Relaxed structures from a DFT study of these cases:
- a large monolayer island on the (0001) surface of Ru (P63/mmc); unreconstructed
- the close-packed steps (A and B in turn) on the (0001) surface of Ru (P63/mmc); unreconstructed, one layer high
- the open step along [1-100] on the (0001) surface of Ru (P63/mmc); unreconstructed, one layer high

They can include metastable forms, forms that only their symmetry keeps from distorting, and reference structures, such as a clean host or a free molecule. Many lattices were held, and may come from another functional.

A slab (34 Ru atoms), relaxed in PBEsol:
34
Lattice="2.6867 0 0 0 10.2253 0 0 0 27.7" pbc="T T F"
Ru 0.672 5.745 6.141
Ru 2.015 1.359 6.426
Ru 2.015 7.771 7.016
Ru 0.672 3.377 7.263
Ru 0.672 9.93 7.858
Ru 2.015 5.533 8.246
Ru 2.015 1.857 8.867
Ru 0.672 7.661 9.208
Ru 0.672 3.949 9.836
Ru 2.015 9.779 10.128
Ru 2.015 6.084 10.807
Ru 0.672 1.664 11.125
Ru 0.672 8.209 11.763
Ru 2.015 3.787 12.081
Ru 2.015 0.085 12.724
Ru 0.672 5.906 13.044
Ru 0.672 2.208 13.687
Ru 2.015 8.017 14.013
Ru 2.015 4.32 14.656
Ru 0.672 10.14 14.976
Ru 0.672 6.438 15.619
Ru 2.015 2.017 15.937
Ru 2.015 8.561 16.575
Ru 0.672 4.142 16.893
Ru 0.672 0.446 17.572
Ru 2.015 6.276 17.864
Ru 2.015 2.564 18.492
Ru 0.672 8.368 18.833
Ru 0.672 4.693 19.454
Ru 2.015 0.295 19.842
Ru 2.015 6.848 20.437
Ru 0.672 2.455 20.684
Ru 0.672 8.867 21.274
Ru 2.015 4.48 21.559

A slab (4 Ru atoms), relaxed in PBEsol:
4
Lattice="2.6867 0 0 1.3434 2.3268 0 0 0 18.4" pbc="T T F"
Ru 2.687 1.551 6.094
Ru 1.343 0.776 8.135
Ru 2.687 1.551 10.265
Ru 1.343 0.776 12.306

A slab (5 Ru atoms), relaxed in PBEsol:
5
Lattice="2.6867 0 0 1.3434 2.3268 0 0 0 20.5" pbc="T T F"
Ru 2.687 1.551 6.08
Ru 1.343 0.776 8.117
Ru 2.687 1.551 10.25
Ru 1.343 0.776 12.383
Ru 2.687 1.551 14.42

A slab (6 Ru atoms), relaxed in PBEsol:
6
Lattice="2.6867 0 0 1.3434 2.3268 0 0 0 22.6" pbc="T T F"
Ru 2.687 1.551 6.081
Ru 1.343 0.776 8.111
Ru 2.687 1.551 10.228
Ru 1.343 0.776 12.372
Ru 2.687 1.551 14.489
Ru 1.343 0.776 16.519

A slab (7 Ru atoms), relaxed in PBEsol:
7
Lattice="2.6867 0 0 1.3434 2.3268 0 0 0 24.7" pbc="T T F"
Ru 2.687 1.551 6.07
Ru 1.343 0.776 8.104
Ru 2.687 1.551 10.222
Ru 1.343 0.776 12.35
Ru 2.687 1.551 14.478
Ru 1.343 0.776 16.596
Ru 2.687 1.551 18.63

A slab (8 Ru atoms), relaxed in PBEsol:
8
Lattice="2.6867 0 0 1.3434 2.3268 0 0 0 26.8" pbc="T T F"
Ru 2.687 1.551 6.06
Ru 1.343 0.776 8.094
Ru 2.687 1.551 10.217
Ru 1.343 0.776 12.343
Ru 2.687 1.551 14.457
Ru 1.343 0.776 16.583
Ru 2.687 1.551 18.706
Ru 1.343 0.776 20.74

A slab (9 Ru atoms), relaxed in PBEsol:
9
Lattice="2.6867 0 0 1.3434 2.3268 0 0 0 28.9" pbc="T T F"
Ru 2.687 1.551 6.053
Ru 1.343 0.776 8.085
Ru 2.687 1.551 10.206
Ru 1.343 0.776 12.339
Ru 2.687 1.551 14.45
Ru 1.343 0.776 16.561
Ru 2.687 1.551 18.694
Ru 1.343 0.776 20.815
Ru 2.687 1.551 22.847

A slab (10 Ru atoms), relaxed in PBEsol:
10
Lattice="2.6867 0 0 1.3434 2.3268 0 0 0 31.1" pbc="T T F"
Ru 2.687 1.551 6.095
Ru 1.343 0.776 8.128
Ru 2.687 1.551 10.247
Ru 1.343 0.776 12.378
Ru 2.687 1.551 14.496
Ru 1.343 0.776 16.604
Ru 2.687 1.551 18.722
Ru 1.343 0.776 20.853
Ru 2.687 1.551 22.972
Ru 1.343 0.776 25.005

A slab (11 Ru atoms), relaxed in PBEsol:
11
Lattice="2.6867 0 0 1.3434 2.3268 0 0 0 33.2" pbc="T T F"
Ru 2.687 1.551 6.086
Ru 1.343 0.776 8.119
Ru 2.687 1.551 10.239
Ru 1.343 0.776 12.368
Ru 2.687 1.551 14.485
Ru 1.343 0.776 16.6
Ru 2.687 1.551 18.715
Ru 1.343 0.776 20.832
Ru 2.687 1.551 22.961
Ru 1.343 0.776 25.081
Ru 2.687 1.551 27.114

A slab (12 Ru atoms), relaxed in PBEsol:
12
Lattice="2.6867 0 0 1.3434 2.3268 0 0 0 35.3" pbc="T T F"
Ru 2.687 1.551 6.077
Ru 1.343 0.776 8.11
Ru 2.687 1.551 10.23
Ru 1.343 0.776 12.36
Ru 2.687 1.551 14.475
Ru 1.343 0.776 16.588
Ru 2.687 1.551 18.712
Ru 1.343 0.776 20.825
Ru 2.687 1.551 22.94
Ru 1.343 0.776 25.07
Ru 2.687 1.551 27.19
Ru 1.343 0.776 29.223

A slab (24 Ru atoms), relaxed in PBEsol:
24
Lattice="2.6867 0 0 0 10.2253 0 0 0 22.9" pbc="T T F"
Ru 0 0.811 6.143
Ru 1.343 6.652 6.436
Ru 1.343 2.837 7.027
Ru 0 8.668 7.274
Ru 0 5 7.865
Ru 1.343 0.604 8.248
Ru 1.343 7.153 8.875
Ru 0 2.731 9.21
Ru 0 9.246 9.843
Ru 1.343 4.849 10.14
Ru 1.343 1.149 10.812
Ru 0 6.945 11.139
Ru 0 3.28 11.761
Ru 1.343 9.077 12.088
Ru 1.343 5.376 12.76
Ru 0 0.979 13.057
Ru 0 7.494 13.69
Ru 1.343 3.073 14.025
Ru 1.343 9.622 14.652
Ru 0 5.225 15.035
Ru 0 1.557 15.626
Ru 1.343 7.389 15.873
Ru 1.343 3.573 16.464
Ru 0 9.415 16.757

A slab (52 Ru atoms), relaxed in PBEsol:
52
Lattice="2.6867 0 0 0 14.5888 0 0 0 29.1" pbc="T T F"
Ru 0.672 4.697 6.143
Ru 0.672 12.725 6.347
Ru 2.015 6.813 6.753
Ru 2.015 0.255 6.978
Ru 0.672 9.074 7.406
Ru 0.672 2.509 7.565
Ru 2.015 11.27 7.98
Ru 2.015 4.755 8.256
Ru 0.672 13.547 8.695
Ru 0.672 6.99 8.926
Ru 2.015 1.185 9.361
Ru 2.015 9.213 9.583
Ru 0.672 3.39 10.039
Ru 0.672 11.437 10.259
Ru 2.015 5.629 10.72
Ru 2.015 13.668 10.936
Ru 0.672 7.861 11.399
Ru 0.672 1.299 11.635
Ru 2.015 10.088 12.061
Ru 2.015 3.523 12.301
Ru 0.672 12.301 12.754
Ru 0.672 5.751 12.98
Ru 2.015 14.526 13.421
Ru 2.015 7.977 13.644
Ru 0.672 2.163 14.108
Ru 0.672 10.198 14.33
Ru 2.015 4.39 14.77
Ru 2.015 12.426 14.992
Ru 0.672 6.612 15.456
Ru 0.672 0.062 15.679
Ru 2.015 8.838 16.12
Ru 2.015 2.288 16.346
Ru 0.672 11.065 16.799
Ru 0.672 4.501 17.039
Ru 2.015 13.289 17.465
Ru 2.015 6.728 17.701
Ru 0.672 0.921 18.164
Ru 0.672 8.96 18.38
Ru 2.015 3.152 18.841
Ru 2.015 11.199 19.061
Ru 0.672 5.376 19.517
Ru 0.672 13.404 19.739
Ru 2.015 7.599 20.174
Ru 2.015 1.042 20.405
Ru 0.672 9.834 20.844
Ru 0.672 3.319 21.12
Ru 2.015 12.08 21.535
Ru 2.015 5.514 21.694
Ru 0.672 14.333 22.122
Ru 0.672 7.776 22.347
Ru 2.015 1.864 22.753
Ru 2.015 9.892 22.957

A slab (36 Ru atoms), relaxed in PBEsol:
36
Lattice="2.6867 0 0 0 14.5888 0 0 0 23.7" pbc="T T F"
Ru 0.672 13.595 6.145
Ru 0.672 7.045 6.352
Ru 2.015 1.123 6.76
Ru 2.015 9.163 6.985
Ru 0.672 3.389 7.409
Ru 0.672 11.41 7.575
Ru 2.015 5.585 7.976
Ru 2.015 13.653 8.258
Ru 0.672 7.866 8.7
Ru 0.672 1.306 8.929
Ru 2.015 10.09 9.369
Ru 2.015 3.53 9.577
Ru 0.672 12.293 10.047
Ru 0.672 5.75 10.253
Ru 2.015 14.536 10.72
Ru 2.015 7.982 10.94
Ru 0.672 2.172 11.401
Ru 0.672 10.19 11.65
Ru 2.015 4.399 12.05
Ru 2.015 12.417 12.299
Ru 0.672 6.607 12.76
Ru 0.672 0.053 12.98
Ru 2.015 8.839 13.447
Ru 2.015 2.296 13.653
Ru 0.672 11.058 14.123
Ru 0.672 4.499 14.331
Ru 2.015 13.282 14.771
Ru 2.015 6.722 15
Ru 0.672 0.936 15.442
Ru 0.672 9.004 15.724
Ru 2.015 3.179 16.125
Ru 2.015 11.2 16.291
Ru 0.672 5.426 16.715
Ru 0.672 13.466 16.94
Ru 2.015 7.544 17.348
Ru 2.015 0.994 17.555

A slab (76 Ru atoms), relaxed in PBEsol:
76
Lattice="2.6867 0 0 1.3434 21.3647 0 0 0 29.1" pbc="T T F"
Ru 3.358 16.458 6.106
Ru 2.015 6.156 6.199
Ru 2.015 18.62 6.529
Ru 0.672 8.312 6.604
Ru 2.015 10.632 7.048
Ru 3.358 20.93 6.974
Ru 0.672 1.829 7.423
Ru 3.358 12.884 7.488
Ru 2.015 4.096 7.813
Ru 2.015 15.158 7.862
Ru 0.672 6.405 8.297
Ru 3.358 17.488 8.366
Ru 2.015 8.702 8.752
Ru 2.015 19.761 8.82
Ru 3.358 10.974 9.181
Ru 2.015 0.677 9.268
Ru 0.672 2.959 9.72
Ru 2.015 13.257 9.651
Ru 3.358 15.527 10.113
Ru 2.015 5.215 10.196
Ru 2.015 17.816 10.589
Ru 0.672 7.514 10.664
Ru 2.015 9.796 11.128
Ru 3.358 20.1 11.052
Ru 0.672 1.017 11.5
Ru 3.358 12.079 11.579
Ru 2.015 3.29 11.975
Ru 2.015 14.361 12.035
Ru 0.672 5.575 12.437
Ru 3.358 16.634 12.523
Ru 2.015 7.851 12.909
Ru 2.015 18.916 12.977
Ru 0.672 10.134 13.364
Ru 3.358 21.196 13.436
Ru 2.015 12.413 13.81
Ru 0.672 2.106 13.895
Ru 3.358 14.694 14.279
Ru 2.015 4.387 14.358
Ru 2.015 16.978 14.742
Ru 0.672 6.671 14.821
Ru 3.358 19.258 15.205
Ru 2.015 8.952 15.29
Ru 0.672 0.169 15.664
Ru 3.358 11.231 15.736
Ru 2.015 2.449 16.123
Ru 2.015 13.513 16.191
Ru 0.672 4.731 16.577
Ru 3.358 15.79 16.663
Ru 2.015 7.004 17.065
Ru 2.015 18.075 17.125
Ru 0.672 9.286 17.521
Ru 3.358 20.348 17.6
Ru 0.672 1.264 18.048
Ru 2.015 11.568 17.972
Ru 3.358 13.85 18.436
Ru 2.015 3.549 18.511
Ru 2.015 16.15 18.904
Ru 0.672 5.837 18.987
Ru 2.015 8.108 19.449
Ru 3.358 18.405 19.38
Ru 2.015 20.687 19.832
Ru 0.672 10.391 19.919
Ru 2.015 1.604 20.28
Ru 2.015 12.663 20.348
Ru 0.672 3.877 20.734
Ru 3.358 14.96 20.803
Ru 2.015 6.206 21.238
Ru 2.015 17.269 21.287
Ru 0.672 8.481 21.612
Ru 3.358 19.536 21.677
Ru 0.672 0.435 22.126
Ru 2.015 10.733 22.052
Ru 3.358 13.052 22.496
Ru 2.015 2.745 22.571
Ru 2.015 15.209 22.901
Ru 0.672 4.907 22.994

A slab (56 Ru atoms), relaxed in PBEsol:
56
Lattice="2.6867 0 0 1.3434 21.3647 0 0 0 24.5" pbc="T T F"
Ru 0.672 6.494 6.118
Ru 3.358 17.565 6.201
Ru 2.015 8.659 6.541
Ru 2.015 19.718 6.616
Ru 3.358 10.975 6.985
Ru 2.015 0.674 7.064
Ru 2.015 13.242 7.441
Ru 0.672 2.924 7.506
Ru 3.358 15.512 7.837
Ru 2.015 5.201 7.884
Ru 2.015 17.815 8.305
Ru 0.672 7.532 8.376
Ru 2.015 9.8 8.824
Ru 3.358 20.107 8.761
Ru 0.672 1.018 9.193
Ru 3.358 12.087 9.273
Ru 2.015 3.297 9.664
Ru 2.015 14.368 9.734
Ru 0.672 5.57 10.118
Ru 3.358 16.633 10.205
Ru 2.015 7.862 10.601
Ru 2.015 18.92 10.678
Ru 0.672 10.141 11.048
Ru 3.358 21.203 11.126
Ru 2.015 12.42 11.497
Ru 0.672 2.118 11.58
Ru 2.015 4.393 12.045
Ru 3.358 14.696 11.977
Ru 0.672 6.669 12.523
Ru 2.015 16.971 12.455
Ru 3.358 19.247 12.92
Ru 2.015 8.944 13.003
Ru 0.672 0.161 13.374
Ru 3.358 11.224 13.452
Ru 2.015 2.444 13.822
Ru 2.015 13.503 13.899
Ru 0.672 4.732 14.295
Ru 3.358 15.795 14.382
Ru 2.015 6.997 14.766
Ru 2.015 18.067 14.836
Ru 0.672 9.278 15.227
Ru 3.358 20.346 15.307
Ru 0.672 1.258 15.739
Ru 2.015 11.565 15.676
Ru 3.358 13.833 16.124
Ru 2.015 3.55 16.195
Ru 2.015 16.164 16.616
Ru 0.672 5.853 16.663
Ru 3.358 18.44 16.994
Ru 2.015 8.123 17.059
Ru 2.015 20.691 17.436
Ru 0.672 10.39 17.515
Ru 2.015 1.646 17.884
Ru 2.015 12.705 17.959
Ru 0.672 3.8 18.299
Ru 3.358 14.871 18.382

A slab (102 Ru atoms), relaxed in PBEsol:
102
Lattice="2.6867 0 0 0 28.2404 0 0 0 29.6" pbc="T T F"
Ru 2.015 5.743 6.167
Ru 0.672 20.622 6.264
Ru 0.672 7.921 6.479
Ru 2.015 22.797 6.585
Ru 2.015 10.257 6.812
Ru 0.672 25.142 6.913
Ru 0.672 12.523 7.146
Ru 2.015 27.41 7.247
Ru 2.015 14.832 7.486
Ru 0.672 1.493 7.592
Ru 0.672 17.126 7.817
Ru 2.015 3.756 7.879
Ru 2.015 19.41 8.082
Ru 0.672 6.092 8.249
Ru 0.672 21.765 8.47
Ru 2.015 8.399 8.604
Ru 2.015 24.053 8.819
Ru 0.672 10.696 8.929
Ru 0.672 26.359 9.146
Ru 2.015 13.002 9.273
Ru 2.015 0.415 9.487
Ru 0.672 15.294 9.606
Ru 0.672 2.711 9.837
Ru 2.015 17.587 9.956
Ru 2.015 4.998 10.203
Ru 0.672 19.891 10.303
Ru 0.672 7.304 10.57
Ru 2.015 22.197 10.676
Ru 2.015 9.615 10.914
Ru 0.672 24.503 11.02
Ru 0.672 11.912 11.257
Ru 2.015 26.805 11.362
Ru 2.015 14.216 11.601
Ru 0.672 0.861 11.701
Ru 0.672 16.518 11.939
Ru 2.015 3.156 12.067
Ru 2.015 18.818 12.276
Ru 0.672 5.455 12.418
Ru 0.672 21.115 12.654
Ru 2.015 7.757 12.787
Ru 2.015 23.418 13.01
Ru 0.672 10.062 13.129
Ru 0.672 25.724 13.35
Ru 2.015 12.357 13.467
Ru 2.015 28.021 13.697
Ru 0.672 14.658 13.812
Ru 0.672 2.073 14.041
Ru 2.015 16.959 14.146
Ru 2.015 4.37 14.397
Ru 0.672 19.255 14.497
Ru 0.672 6.675 14.744
Ru 2.015 21.565 14.856
Ru 2.015 8.985 15.103
Ru 0.672 23.87 15.203
Ru 0.672 11.281 15.454
Ru 2.015 26.168 15.559
Ru 2.015 13.583 15.788
Ru 0.672 0.219 15.903
Ru 0.672 15.884 16.133
Ru 2.015 2.516 16.25
Ru 2.015 18.179 16.471
Ru 0.672 4.822 16.59
Ru 0.672 20.483 16.813
Ru 2.015 7.125 16.946
Ru 2.015 22.785 17.182
Ru 0.672 9.423 17.324
Ru 0.672 25.084 17.533
Ru 2.015 11.723 17.661
Ru 2.015 27.38 17.899
Ru 0.672 14.025 17.999
Ru 0.672 1.435 18.238
Ru 2.015 16.329 18.343
Ru 2.015 3.738 18.58
Ru 0.672 18.625 18.686
Ru 0.672 6.044 18.924
Ru 2.015 20.936 19.03
Ru 2.015 8.35 19.297
Ru 0.672 23.242 19.397
Ru 0.672 10.653 19.644
Ru 2.015 25.529 19.763
Ru 2.015 12.947 19.994
Ru 0.672 27.825 20.113
Ru 0.672 15.238 20.327
Ru 2.015 1.881 20.454
Ru 2.015 17.544 20.671
Ru 0.672 4.188 20.781
Ru 0.672 19.842 20.996
Ru 2.015 6.475 21.13
Ru 2.015 22.148 21.351
Ru 0.672 8.831 21.518
Ru 0.672 24.485 21.721
Ru 2.015 11.115 21.783
Ru 2.015 26.747 22.008
Ru 0.672 13.408 22.114
Ru 0.672 0.83 22.353
Ru 2.015 15.717 22.454
Ru 2.015 3.099 22.687
Ru 0.672 17.983 22.788
Ru 0.672 5.443 23.015
Ru 2.015 20.319 23.121
Ru 2.015 7.619 23.336
Ru 0.672 22.497 23.433

A slab (74 Ru atoms), relaxed in PBEsol:
74
Lattice="2.6867 0 0 0 28.2404 0 0 0 24.7" pbc="T T F"
Ru 2.015 8.491 6.243
Ru 0.672 21.817 6.176
Ru 2.015 24.008 6.481
Ru 0.672 10.673 6.57
Ru 0.672 26.344 6.813
Ru 2.015 13.012 6.905
Ru 2.015 0.383 7.135
Ru 0.672 15.273 7.253
Ru 0.672 2.691 7.47
Ru 2.015 17.596 7.6
Ru 2.015 4.989 7.801
Ru 0.672 19.857 7.89
Ru 0.672 7.278 8.069
Ru 2.015 22.193 8.259
Ru 2.015 9.632 8.451
Ru 0.672 24.495 8.601
Ru 0.672 11.921 8.8
Ru 2.015 26.8 8.92
Ru 2.015 14.222 9.144
Ru 0.672 0.861 9.253
Ru 0.672 16.526 9.486
Ru 2.015 3.161 9.585
Ru 2.015 18.817 9.841
Ru 0.672 5.462 9.932
Ru 0.672 21.111 10.209
Ru 2.015 7.759 10.282
Ru 2.015 23.41 10.577
Ru 0.672 10.071 10.662
Ru 0.672 25.722 10.91
Ru 2.015 12.365 11.003
Ru 2.015 28.022 11.237
Ru 0.672 14.667 11.351
Ru 0.672 2.081 11.569
Ru 2.015 16.964 11.696
Ru 2.015 4.388 11.911
Ru 0.672 19.262 12.065
Ru 0.672 6.682 12.257
Ru 2.015 21.558 12.443
Ru 2.015 8.979 12.635
Ru 0.672 23.853 12.789
Ru 0.672 11.276 13.004
Ru 2.015 26.159 13.131
Ru 2.015 13.573 13.349
Ru 0.672 0.218 13.463
Ru 0.672 15.875 13.697
Ru 2.015 2.518 13.79
Ru 2.015 18.169 14.038
Ru 0.672 4.83 14.123
Ru 0.672 20.482 14.418
Ru 2.015 7.129 14.491
Ru 2.015 22.778 14.768
Ru 0.672 9.424 14.859
Ru 0.672 25.08 15.115
Ru 2.015 11.714 15.214
Ru 2.015 27.379 15.447
Ru 0.672 14.018 15.556
Ru 0.672 1.44 15.78
Ru 2.015 16.32 15.9
Ru 2.015 3.746 16.099
Ru 0.672 18.609 16.249
Ru 0.672 6.048 16.441
Ru 2.015 20.962 16.631
Ru 2.015 8.383 16.81
Ru 0.672 23.251 16.899
Ru 0.672 10.644 17.1
Ru 2.015 25.55 17.23
Ru 2.015 12.967 17.447
Ru 0.672 27.857 17.565
Ru 0.672 15.229 17.795
Ru 2.015 1.897 17.887
Ru 2.015 17.567 18.13
Ru 0.672 4.233 18.219
Ru 2.015 6.423 18.524
Ru 0.672 19.75 18.457

A slab (52 Ru atoms), relaxed in PBEsol:
52
Lattice="4.6535 0 0 0 9.1051 0 0 0 27.6" pbc="T T F"
Ru 1.558 1.135 6.169
Ru 0.769 5.688 6.169
Ru 3.852 2.214 6.709
Ru 3.128 6.767 6.709
Ru 1.551 3.431 7.245
Ru 0.776 7.983 7.245
Ru 3.123 0.042 7.821
Ru 3.858 4.594 7.821
Ru 0.762 1.285 8.511
Ru 1.564 5.837 8.511
Ru 3.098 2.47 9.11
Ru 3.882 7.023 9.11
Ru 0.77 3.657 9.746
Ru 1.557 8.209 9.746
Ru 3.87 0.282 10.356
Ru 3.11 4.834 10.356
Ru 1.553 1.489 10.987
Ru 0.774 6.042 10.987
Ru 3.877 2.666 11.624
Ru 3.103 7.218 11.624
Ru 1.554 3.866 12.233
Ru 0.772 8.419 12.233
Ru 3.102 0.491 12.861
Ru 3.879 5.044 12.861
Ru 0.776 1.684 13.491
Ru 1.551 6.237 13.491
Ru 3.102 2.868 14.109
Ru 3.878 7.421 14.109
Ru 0.775 4.061 14.739
Ru 1.552 8.614 14.739
Ru 3.881 0.686 15.367
Ru 3.099 5.239 15.367
Ru 1.551 1.887 15.976
Ru 0.776 6.439 15.976
Ru 3.88 3.063 16.613
Ru 3.101 7.616 16.613
Ru 1.543 4.271 17.244
Ru 0.784 8.823 17.244
Ru 3.097 0.896 17.854
Ru 3.883 5.448 17.854
Ru 0.771 2.082 18.49
Ru 1.556 6.635 18.49
Ru 3.089 3.268 19.089
Ru 3.891 7.82 19.089
Ru 0.796 4.511 19.779
Ru 1.531 9.064 19.779
Ru 3.878 1.122 20.355
Ru 3.102 5.674 20.355
Ru 1.525 2.339 20.891
Ru 0.802 6.891 20.891
Ru 3.884 3.417 21.431
Ru 3.096 7.97 21.431

A slab (36 Ru atoms), relaxed in PBEsol:
36
Lattice="4.6535 0 0 0 9.1051 0 0 0 22.6" pbc="T T F"
Ru 0.768 1.327 6.175
Ru 1.558 5.88 6.175
Ru 3.133 2.424 6.709
Ru 3.847 6.976 6.709
Ru 0.775 3.633 7.243
Ru 1.552 8.186 7.243
Ru 3.854 0.25 7.832
Ru 3.126 4.802 7.832
Ru 1.568 1.495 8.507
Ru 0.758 6.047 8.507
Ru 3.882 2.68 9.101
Ru 3.098 7.233 9.101
Ru 1.561 3.861 9.75
Ru 0.766 8.414 9.75
Ru 3.106 0.479 10.362
Ru 3.875 5.032 10.362
Ru 0.774 1.695 10.974
Ru 1.553 6.248 10.974
Ru 3.101 2.858 11.626
Ru 3.88 7.41 11.626
Ru 0.779 4.073 12.238
Ru 1.548 8.626 12.238
Ru 3.888 0.691 12.85
Ru 3.092 5.244 12.85
Ru 1.555 1.872 13.499
Ru 0.771 6.425 13.499
Ru 3.895 3.058 14.093
Ru 3.085 7.61 14.093
Ru 1.527 4.303 14.768
Ru 0.799 8.855 14.768
Ru 3.102 0.919 15.357
Ru 3.879 5.472 15.357
Ru 0.806 2.129 15.891
Ru 1.52 6.681 15.891
Ru 3.095 3.225 16.425
Ru 3.885 7.778 16.425

A slab (68 Ru atoms), relaxed in PBEsol:
68
Lattice="4.6535 0 0 0 11.5512 0 0 0 28.3" pbc="T T F"
Ru 4.247 5.445 6.199
Ru 2.733 11.221 6.199
Ru 0.364 0.837 6.629
Ru 1.963 6.613 6.629
Ru 2.705 2.066 7.083
Ru 4.276 7.842 7.083
Ru 0.387 3.311 7.492
Ru 1.94 9.087 7.492
Ru 2.683 4.559 7.957
Ru 4.297 10.334 7.957
Ru 1.92 0.083 8.504
Ru 0.407 5.858 8.504
Ru 4.263 1.326 8.985
Ru 2.717 7.102 8.985
Ru 1.93 2.583 9.471
Ru 0.397 8.358 9.471
Ru 4.264 3.813 9.96
Ru 2.717 9.588 9.96
Ru 1.95 5.068 10.444
Ru 0.377 10.844 10.444
Ru 2.714 0.55 10.951
Ru 4.266 6.326 10.951
Ru 0.387 1.8 11.444
Ru 1.94 7.576 11.444
Ru 2.715 3.043 11.943
Ru 4.266 8.818 11.943
Ru 0.389 4.298 12.418
Ru 1.937 10.074 12.418
Ru 2.715 5.54 12.92
Ru 4.265 11.316 12.92
Ru 1.939 1.017 13.407
Ru 0.388 6.793 13.407
Ru 4.266 2.262 13.909
Ru 2.714 8.038 13.909
Ru 1.939 3.513 14.391
Ru 0.388 9.289 14.391
Ru 4.265 4.758 14.893
Ru 2.715 10.534 14.893
Ru 0.388 0.235 15.38
Ru 1.939 6.011 15.38
Ru 2.716 1.478 15.882
Ru 4.264 7.253 15.882
Ru 0.388 2.733 16.357
Ru 1.939 8.508 16.357
Ru 2.713 3.975 16.856
Ru 4.267 9.751 16.856
Ru 0.388 5.225 17.349
Ru 1.939 11.001 17.349
Ru 4.277 0.707 17.856
Ru 2.703 6.483 17.856
Ru 1.937 1.963 18.34
Ru 0.39 7.738 18.34
Ru 4.257 3.193 18.829
Ru 2.724 8.969 18.829
Ru 1.937 4.449 19.315
Ru 0.39 10.225 19.315
Ru 4.246 5.693 19.796
Ru 2.734 11.468 19.796
Ru 0.357 1.217 20.343
Ru 1.97 6.993 20.343
Ru 2.714 2.465 20.808
Ru 4.266 8.24 20.808
Ru 0.378 3.71 21.217
Ru 1.949 9.485 21.217
Ru 2.691 4.938 21.671
Ru 4.289 10.714 21.671
Ru 1.92 0.33 22.101
Ru 0.407 6.106 22.101

A slab (50 Ru atoms), relaxed in PBEsol:
50
Lattice="4.6535 0 0 0 11.5512 0 0 0 23.8" pbc="T T F"
Ru 1.565 5.296 6.152
Ru 3.089 11.072 6.152
Ru 0.807 0.678 6.599
Ru 3.847 6.454 6.599
Ru 3.115 1.911 7.055
Ru 1.538 7.687 7.055
Ru 0.782 3.161 7.477
Ru 3.872 8.937 7.477
Ru 3.126 4.406 7.924
Ru 1.527 10.181 7.924
Ru 0.757 5.706 8.465
Ru 3.897 11.481 8.465
Ru 1.552 1.178 8.951
Ru 3.101 6.953 8.951
Ru 3.886 2.432 9.435
Ru 0.768 8.208 9.435
Ru 1.556 3.671 9.918
Ru 3.097 9.446 9.918
Ru 3.872 4.915 10.416
Ru 0.782 10.69 10.416
Ru 3.105 0.403 10.906
Ru 1.549 6.178 10.906
Ru 0.778 1.643 11.41
Ru 3.875 7.419 11.41
Ru 3.103 2.888 11.9
Ru 1.55 8.663 11.9
Ru 0.778 4.132 12.39
Ru 3.875 9.908 12.39
Ru 3.105 5.373 12.894
Ru 1.549 11.148 12.894
Ru 3.872 0.861 13.384
Ru 0.782 6.636 13.384
Ru 1.556 2.105 13.882
Ru 3.097 7.88 13.882
Ru 3.886 3.344 14.365
Ru 0.768 9.119 14.365
Ru 1.552 4.598 14.849
Ru 3.101 10.374 14.849
Ru 0.757 0.07 15.335
Ru 3.897 5.846 15.335
Ru 3.126 1.37 15.876
Ru 1.527 7.146 15.876
Ru 0.782 2.614 16.323
Ru 3.872 8.39 16.323
Ru 3.115 3.864 16.745
Ru 1.538 9.64 16.745
Ru 0.807 5.097 17.201
Ru 3.847 10.873 17.201
Ru 1.565 0.479 17.648
Ru 3.089 6.255 17.648

A slab (94 Ru atoms), relaxed in PBEsol:
94
Lattice="4.6535 0 0 2.3268 15.3718 0 0 0 29.2" pbc="T T F"
Ru 4.247 4.663 6.162
Ru 2.729 12.997 6.337
Ru 1.961 5.847 6.487
Ru 5.016 14.165 6.66
Ru 4.259 7.125 6.832
Ru 0.394 0.1 7.013
Ru 1.93 8.405 7.185
Ru 2.704 1.35 7.353
Ru 4.273 9.697 7.531
Ru 5.046 2.668 7.659
Ru 1.938 11.003 7.858
Ru 2.696 3.935 8.003
Ru 4.28 12.257 8.177
Ru 5.059 5.279 8.424
Ru 6.576 13.61 8.6
Ru 2.712 6.567 8.778
Ru 4.261 14.895 8.951
Ru 5.048 7.861 9.15
Ru 4.26 0.827 9.331
Ru 2.716 9.144 9.504
Ru 1.934 2.104 9.677
Ru 5.041 10.44 9.864
Ru 4.263 3.386 10.064
Ru 2.719 11.721 10.247
Ru 1.946 4.675 10.431
Ru 5.028 13.01 10.61
Ru 4.265 5.984 10.802
Ru 2.714 14.319 10.979
Ru 1.939 7.272 11.184
Ru 2.712 0.233 11.366
Ru 4.264 8.565 11.549
Ru 0.389 1.529 11.729
Ru 1.937 9.86 11.913
Ru 2.716 2.811 12.111
Ru 4.262 11.144 12.292
Ru 5.044 4.104 12.472
Ru 1.934 12.439 12.651
Ru 2.716 5.394 12.845
Ru 4.263 13.727 13.026
Ru 5.043 6.685 13.219
Ru 6.59 15.02 13.401
Ru 2.716 7.977 13.582
Ru 1.935 0.937 13.758
Ru 5.044 9.271 13.944
Ru 4.264 2.228 14.15
Ru 2.716 10.562 14.332
Ru 1.937 3.52 14.51
Ru 5.043 11.852 14.69
Ru 4.264 4.81 14.868
Ru 2.716 13.143 15.05
Ru 1.937 6.101 15.256
Ru 5.045 14.435 15.442
Ru 4.264 7.394 15.618
Ru 0.391 0.352 15.799
Ru 1.937 8.687 15.981
Ru 2.717 1.645 16.174
Ru 4.264 9.977 16.355
Ru 5.046 2.933 16.549
Ru 1.936 11.268 16.728
Ru 2.718 4.228 16.908
Ru 4.264 12.561 17.089
Ru 5.043 5.512 17.287
Ru 6.591 13.842 17.471
Ru 2.716 6.807 17.651
Ru 4.268 15.139 17.834
Ru 5.041 8.1 18.016
Ru 4.266 1.053 18.221
Ru 2.715 9.388 18.398
Ru 1.952 2.362 18.59
Ru 5.034 10.697 18.769
Ru 4.261 3.651 18.953
Ru 2.718 11.986 19.136
Ru 1.939 4.932 19.336
Ru 5.047 13.267 19.523
Ru 4.264 6.228 19.696
Ru 2.72 14.544 19.869
Ru 1.933 7.511 20.05
Ru 2.719 0.477 20.249
Ru 4.268 8.804 20.422
Ru 0.404 1.762 20.6
Ru 1.922 10.093 20.776
Ru 2.701 3.115 21.023
Ru 4.284 11.437 21.197
Ru 5.042 4.369 21.342
Ru 1.934 12.704 21.541
Ru 2.707 5.675 21.669
Ru 4.276 14.022 21.847
Ru 5.05 6.967 22.015
Ru 6.586 15.272 22.187
Ru 2.721 8.247 22.368
Ru 1.964 1.207 22.54
Ru 5.02 9.525 22.713
Ru 4.252 2.375 22.863
Ru 2.733 10.709 23.038
